Relaxed structures: P63/mmc Re(0001) on R-3m AgScO2(11-20)

10 cells of Re(0001) on 2 of AgScO2(11-20), with [11-20] along [1-100]; the film is strained by +4.9% and −0.2% in the plane and −1.5% along its normal. The learned potential PET-MAD placed the film on the substrate, for up to three pairs of terminations. DFT then relaxed up to 6 Å on each side of the interface, with the rest of the substrate held and the rest of the film rigid, and the same atoms of each slab alone.

The interface (Ag24O48Re60Sc24), relaxed in r2SCAN+rVV10:
156
Lattice="5.5415 0 0 -1.8472 12.3814 0 0 0 44.8" pbc="T T F"
O 2.616 2.045 7.143
O 4.769 4.132 7.133
O -1.078 8.235 7.143
O 1.074 10.322 7.133
Sc 0.921 3.088 7.263
Ag 4.618 6.184 7.26
Sc 2.768 9.278 7.263
Ag 0.924 12.374 7.26
Sc 3.693 3.092 8.562
Sc -0.001 9.283 8.562
O -0.003 2.062 8.69
O 1.848 4.122 8.685
O 1.844 8.253 8.69
O 3.695 10.312 8.685
Ag 1.845 6.187 8.784
Ag 3.692 12.378 8.784
Ag 2.772 -0.001 10.309
O 2.769 2.082 10.279
Sc 0.922 3.095 10.321
O 4.62 4.108 10.277
Ag -0.923 6.19 10.309
O -0.925 8.273 10.279
Sc 2.77 9.285 10.321
O 0.925 10.299 10.277
Ag 0 0 11.866
O 0 2.067 11.866
Sc 3.694 3.095 11.866
O 1.847 4.124 11.866
Ag 1.847 6.191 11.866
O 1.847 8.257 11.866
Sc 0 9.286 11.866
O 3.694 10.315 11.866
Ag 2.771 0 13.466
O 2.771 2.067 13.466
Sc 0.924 3.095 13.466
O 4.618 4.124 13.466
Ag -0.924 6.191 13.466
O -0.924 8.257 13.466
Sc 2.771 9.286 13.466
O 0.924 10.315 13.466
Ag 0 0 15.066
O 0 2.067 15.066
Sc 3.694 3.095 15.066
O 1.847 4.124 15.066
Ag 1.847 6.191 15.066
O 1.847 8.257 15.066
Sc 0 9.286 15.066
O 3.694 10.315 15.066
Ag 2.771 0 16.665
O 2.771 2.067 16.665
Sc 0.924 3.095 16.665
O 4.618 4.124 16.665
Ag -0.924 6.191 16.665
O -0.924 8.257 16.665
Sc 2.771 9.286 16.665
O 0.924 10.315 16.665
Ag 0 0 18.265
O 0 2.067 18.265
Sc 3.694 3.095 18.265
O 1.847 4.124 18.265
Ag 1.847 6.191 18.265
O 1.847 8.257 18.265
Sc 0 9.286 18.265
O 3.694 10.315 18.265
Ag 2.773 0.008 19.829
O 2.778 2.075 19.848
Sc 0.93 3.085 19.844
Ag -0.921 6.198 19.837
Sc 2.762 9.309 19.844
O 0.919 10.325 19.825
O 4.628 4.119 19.868
O -0.931 8.274 19.877
O 1.884 4.154 21.45
O 3.645 10.343 21.423
O 0.044 2.089 21.467
Sc 3.726 3.039 21.456
Ag 1.852 6.216 21.484
O 1.814 8.274 21.47
Sc -0.038 9.381 21.453
Ag 5.528 0.022 21.62
O 1.005 10.488 22.923
O 2.698 1.997 22.973
Sc 0.993 3.214 22.991
Sc 2.711 9.245 22.994
O 4.645 3.979 23.124
O -0.937 8.532 23.131
Ag 1.109 0.149 24.406
Ag 2.025 12.147 24.435
Sc 3.573 2.955 24.484
Ag -0.611 5.925 24.54
Ag 2.177 6.28 24.49
Sc 0.064 9.614 24.459
O 1.861 3.912 24.721
O 1.717 8.559 24.673
O -0.333 2.382 25.718
O 3.715 9.678 25.683
Re 2.099 8.875 26.769
Re 3.522 11.429 26.781
Re 3.785 1.433 26.937
Re 1.087 1.498 26.949
Re -0.44 4.063 26.95
Re 2.264 4.052 26.861
Re 3.614 6.394 26.983
Re 0.809 6.481 27.036
Re 0.675 11.485 26.973
Re -0.608 8.851 27.076
Re 2.42 2.373 28.982
Re 5.186 2.362 29.021
Re 0.965 4.815 29.031
Re 3.682 4.821 29.027
Re 2.24 7.34 29.022
Re 0.789 9.79 29.015
Re 3.495 9.795 29.006
Re -0.738 12.242 29.012
Re 2.074 12.236 29.001
Re -0.561 7.299 29.118
Re 1.034 1.496 31.293
Re 3.796 1.488 31.286
Re -0.453 3.958 31.3
Re 2.323 3.965 31.314
Re 0.838 6.443 31.306
Re 3.591 6.436 31.317
Re -0.637 8.933 31.288
Re 2.122 8.931 31.306
Re 0.652 11.415 31.285
Re 3.433 11.39 31.292
Re -0.344 2.359 33.413
Re 2.427 2.359 33.413
Re 0.949 4.835 33.413
Re 3.72 4.835 33.413
Re -0.528 7.311 33.413
Re 2.242 7.311 33.413
Re 0.765 9.787 33.413
Re 3.535 9.787 33.413
Re -0.713 12.264 33.413
Re 2.058 12.264 33.413
Re 1.052 1.518 35.652
Re 3.823 1.518 35.652
Re -0.426 3.994 35.652
Re 2.345 3.994 35.652
Re 0.867 6.471 35.652
Re 3.638 6.471 35.652
Re -0.611 8.947 35.652
Re 2.16 8.947 35.652
Re 0.683 11.423 35.652
Re 3.453 11.423 35.652
Re -0.339 2.365 37.714
Re 2.431 2.365 37.714
Re 0.954 4.841 37.714
Re 3.724 4.841 37.714
Re -0.524 7.318 37.714
Re 2.247 7.318 37.714
Re 0.769 9.794 37.714
Re 3.54 9.794 37.714
Re -0.709 12.27 37.714
Re 2.062 12.27 37.714

The strained slab of P63/mmc Re(0001) alone (Re60), relaxed in r2SCAN+rVV10:
60
Lattice="5.5415 0 0 -1.8472 12.3814 0 0 0 24" pbc="T T F"
Re 1.02 1.534 6.637
Re 3.791 1.534 6.637
Re -0.458 4.011 6.637
Re 2.313 4.011 6.637
Re 0.835 6.487 6.637
Re 3.606 6.487 6.637
Re -0.643 8.963 6.637
Re 2.128 8.963 6.637
Re 0.65 11.439 6.637
Re 3.422 11.44 6.637
Re 2.397 2.377 8.685
Re 5.167 2.377 8.685
Re 0.919 4.853 8.685
Re 3.69 4.853 8.685
Re -0.559 7.33 8.685
Re 2.212 7.33 8.685
Re 0.734 9.806 8.685
Re 3.505 9.806 8.685
Re -0.743 12.282 8.685
Re 2.027 12.282 8.685
Re 1.011 1.522 10.966
Re 3.782 1.522 10.966
Re -0.467 3.998 10.966
Re 2.304 3.998 10.966
Re 0.826 6.475 10.966
Re 3.597 6.475 10.966
Re -0.652 8.951 10.966
Re 2.119 8.951 10.966
Re 0.641 11.427 10.966
Re 3.412 11.427 10.966
Re 2.412 2.385 13.079
Re 5.183 2.385 13.079
Re 0.935 4.861 13.079
Re 3.705 4.861 13.079
Re -0.543 7.337 13.079
Re 2.228 7.337 13.079
Re 0.75 9.813 13.079
Re 3.521 9.813 13.079
Re -0.728 12.29 13.079
Re 2.043 12.29 13.079
Re 1.037 1.544 15.318
Re 3.808 1.544 15.318
Re -0.441 4.021 15.318
Re 2.33 4.021 15.318
Re 0.852 6.497 15.318
Re 3.623 6.497 15.318
Re -0.625 8.973 15.318
Re 2.145 8.973 15.318
Re 0.668 11.449 15.318
Re 3.438 11.449 15.318
Re -0.354 2.391 17.38
Re 2.417 2.391 17.38
Re 0.939 4.868 17.38
Re 3.71 4.868 17.38
Re -0.539 7.344 17.38
Re 2.232 7.344 17.38
Re 0.754 9.82 17.38
Re 3.525 9.82 17.38
Re -0.724 12.296 17.38
Re 2.047 12.296 17.38
